Relaxed crystal structures

PdThTe2 (P3m1), relaxed in r2SCAN+rVV10:
{"group": "P3m1", "cell": {"a": 4.629, "c": 6.963}, "sites": [["Pd", "1a", 0, 0, 0], ["Th", "1b", "1/3", "2/3", 0.1722], ["Te", "1a", 0, 0, 0.4145], ["Te", "1c", "2/3", "1/3", 0.8762]]}

LaPd2Te2 (Pnma), relaxed in r2SCAN+rVV10:
{"group": "Pnma", "cell": {"a": 9.593, "b": 4.442, "c": 11.417}, "sites": [["La", "4c", 0.2052, 0.25, 0.175], ["Pd", "4c", 0.0139, 0.25, 0.4258], ["Pd", "4c", 0.0492, 0.25, 0.9323], ["Te", "4c", 0.0182, 0.25, 0.6925], ["Te", "4c", 0.3017, 0.25, 0.4527]]}

KPd3Te4 (Fmm2), relaxed in r2SCAN+rVV10:
{"group": "Fmm2", "cell": {"a": 6.269, "b": 12.221, "c": 12.231}, "sites": [["K", "4a", 0, 0, 0.37], ["Pd", "4a", 0, 0, -0.0517], ["Pd", "8b", 0.25, 0.25, -0.0517], ["Te", "8c", 0, 0.1571, 0.093], ["Te", "8c", 0, 0.1574, 0.8018]]}
